Relaxed structures from a DFT study of the reaction SiH2Cl2(g) → SiHCl2* + H* (dissociative adsorption; SiHCl2 goes to the C atom and H to the Si atom) at an atom of a step's edge and the lower terrace's nearest (bare C and bare Si) on otherwise H-covered 4H-SiC(0001) with bilayer steps

They can include metastable forms and reference structures, such as a clean host or a free molecule. Learned potentials proposed many of the starting structures, and made any amorphous part.

A slab (C80Cl2H64Si81), relaxed in r2SCAN+rVV10 with the first 96 atoms held:
227
Lattice="12.2996 0 0 0 21.3035 0 0 0 22.5" pbc="T T F"
H 0 1.775 6
H 3.075 1.775 6
H 6.15 1.775 6
H 9.225 1.775 6
H 1.537 4.438 6
H 4.612 4.438 6
H 7.687 4.438 6
H 10.762 4.438 6
H 0 7.101 6
H 3.075 7.101 6
H 6.15 7.101 6
H 9.225 7.101 6
H 1.537 9.764 6
H 4.612 9.764 6
H 7.687 9.764 6
H 10.762 9.764 6
H 0 12.427 6
H 3.075 12.427 6
H 6.15 12.427 6
H 9.225 12.427 6
H 1.537 15.09 6
H 4.612 15.09 6
H 7.687 15.09 6
H 10.762 15.09 6
H 0 17.753 6
H 3.075 17.753 6
H 6.15 17.753 6
H 9.225 17.753 6
H 1.537 20.416 6
H 4.612 20.416 6
H 7.687 20.416 6
H 10.762 20.416 6
C 0 1.775 7.08
C 3.075 1.775 7.08
C 6.15 1.775 7.08
C 9.225 1.775 7.08
C 1.537 4.438 7.08
C 4.612 4.438 7.08
C 7.687 4.438 7.08
C 10.762 4.438 7.08
C 0 7.101 7.08
C 3.075 7.101 7.08
C 6.15 7.101 7.08
C 9.225 7.101 7.08
C 1.537 9.764 7.08
C 4.612 9.764 7.08
C 7.687 9.764 7.08
C 10.762 9.764 7.08
C 0 12.427 7.08
C 3.075 12.427 7.08
C 6.15 12.427 7.08
C 9.225 12.427 7.08
C 1.537 15.09 7.08
C 4.612 15.09 7.08
C 7.687 15.09 7.08
C 10.762 15.09 7.08
C 0 17.753 7.08
C 3.075 17.753 7.08
C 6.15 17.753 7.08
C 9.225 17.753 7.08
C 1.537 20.416 7.08
C 4.612 20.416 7.08
C 7.687 20.416 7.08
C 10.762 20.416 7.08
Si 0 0 7.707
Si 3.075 0 7.707
Si 6.15 0 7.707
Si 9.225 0 7.707
Si 1.537 2.663 7.707
Si 4.612 2.663 7.707
Si 7.687 2.663 7.707
Si 10.762 2.663 7.707
Si 0 5.326 7.707
Si 3.075 5.326 7.707
Si 6.15 5.326 7.707
Si 9.225 5.326 7.707
Si 1.537 7.989 7.707
Si 4.612 7.989 7.707
Si 7.687 7.989 7.707
Si 10.762 7.989 7.707
Si 0 10.652 7.707
Si 3.075 10.652 7.707
Si 6.15 10.652 7.707
Si 9.225 10.652 7.707
Si 1.537 13.315 7.707
Si 4.612 13.315 7.707
Si 7.687 13.315 7.707
Si 10.762 13.315 7.707
Si 0 15.978 7.707
Si 3.075 15.978 7.707
Si 6.15 15.978 7.707
Si 9.225 15.978 7.707
Si 1.537 18.641 7.707
Si 4.612 18.641 7.707
Si 7.687 18.641 7.707
Si 10.762 18.641 7.707
C 0 0.007 9.546
C 3.075 0.008 9.546
C 6.15 0.008 9.546
C 9.225 0.007 9.546
C 1.537 2.651 9.578
C 4.612 2.652 9.579
C 7.687 2.651 9.578
C 10.762 2.65 9.578
C -0.001 5.298 9.601
C 3.074 5.299 9.602
C 6.15 5.3 9.602
C 9.224 5.299 9.601
C 1.536 7.968 9.603
C 4.613 7.965 9.597
C 7.687 7.971 9.604
C 10.761 7.969 9.603
C -0.001 10.645 9.609
C 3.071 10.63 9.599
C 6.15 10.647 9.607
C 9.224 10.645 9.608
C 1.537 13.32 9.605
C 4.619 13.322 9.605
C 7.689 13.322 9.594
C 10.764 13.321 9.595
C 0.002 15.994 9.601
C 3.076 15.994 9.6
C 6.151 15.995 9.599
C 9.226 15.995 9.6
C 1.538 18.677 9.65
C 4.613 18.677 9.65
C 7.688 18.677 9.649
C 10.763 18.677 9.649
Si 0 1.758 10.172
Si 3.075 1.758 10.172
Si 6.149 1.758 10.172
Si 9.224 1.758 10.172
Si 1.537 4.402 10.231
Si 4.612 4.404 10.231
Si 7.687 4.403 10.231
Si 10.761 4.402 10.23
Si 3.074 7.07 10.237
Si 6.149 7.07 10.238
Si 9.224 7.068 10.235
Si 12.298 7.067 10.235
Si 1.533 9.74 10.248
Si 7.686 9.746 10.245
Si 10.761 9.745 10.245
Si 4.611 9.755 10.239
Si 3.081 12.409 10.181
Si 6.157 12.426 10.211
Si 9.226 12.429 10.206
Si 12.297 12.426 10.213
Si 1.54 15.103 10.22
Si 4.614 15.107 10.218
Si 7.688 15.101 10.214
Si 10.763 15.1 10.215
Si 0.001 17.772 10.245
Si 3.075 17.773 10.245
Si 6.15 17.773 10.245
Si 9.225 17.772 10.245
Si 1.538 20.498 10.258
Si 4.612 20.498 10.258
Si 7.687 20.498 10.258
Si 10.762 20.498 10.258
H 6.17 12.455 11.703
H 9.225 12.465 11.698
H 12.293 12.462 11.704
H 1.542 15.097 11.71
H 4.619 15.116 11.707
H 7.684 15.091 11.705
H 10.763 15.092 11.705
H 0.001 17.735 11.737
H 3.076 17.733 11.737
H 6.15 17.734 11.737
H 9.225 17.736 11.737
C -0.001 1.589 12.048
C 3.075 1.591 12.048
C 6.149 1.591 12.048
C 9.224 1.589 12.048
C 1.535 4.296 12.118
C 4.611 4.3 12.119
C 7.687 4.296 12.118
C 10.761 4.296 12.117
C 3.068 6.995 12.124
C 6.152 6.997 12.127
C 9.223 6.996 12.122
C 12.296 6.995 12.122
C 4.603 9.533 12.068
C 1.528 9.645 12.121
C 7.688 9.646 12.121
C 10.758 9.639 12.12
Si 1.537 0.522 12.348
Si 4.612 0.523 12.348
Si 7.686 0.522 12.348
Si 10.762 0.521 12.348
H 1.527 10.661 12.542
H 7.697 10.662 12.54
H 10.759 10.653 12.543
Si 3.074 3.368 12.72
Si 6.148 3.368 12.72
Si 9.224 3.366 12.72
Si 12.298 3.365 12.72
Si 1.532 6.088 12.738
Si 4.61 6.095 12.738
Si 7.689 6.088 12.738
Si 10.76 6.088 12.735
Si 3.063 8.789 12.762
Si 6.149 8.792 12.759
Si 9.222 8.773 12.751
Si 12.295 8.773 12.753
H 3.88 13.043 12.827
H 1.537 21.204 13.699
H 4.612 21.205 13.699
H 7.686 21.204 13.699
H 10.761 21.203 13.698
H 3.073 3.354 14.21
H 6.149 3.354 14.21
H 9.224 3.352 14.21
H 12.298 3.352 14.21
H 1.53 6.093 14.229
H 4.609 6.099 14.229
H 7.692 6.094 14.229
H 10.759 6.095 14.226
H 3.076 8.771 14.249
H 6.138 8.795 14.248
H 9.222 8.775 14.242
H 12.295 8.775 14.243
H 5.438 11.685 14.162
Si 4.348 12.678 14.178
Cl 5.003 14.362 15.128
Cl 2.754 11.869 15.174
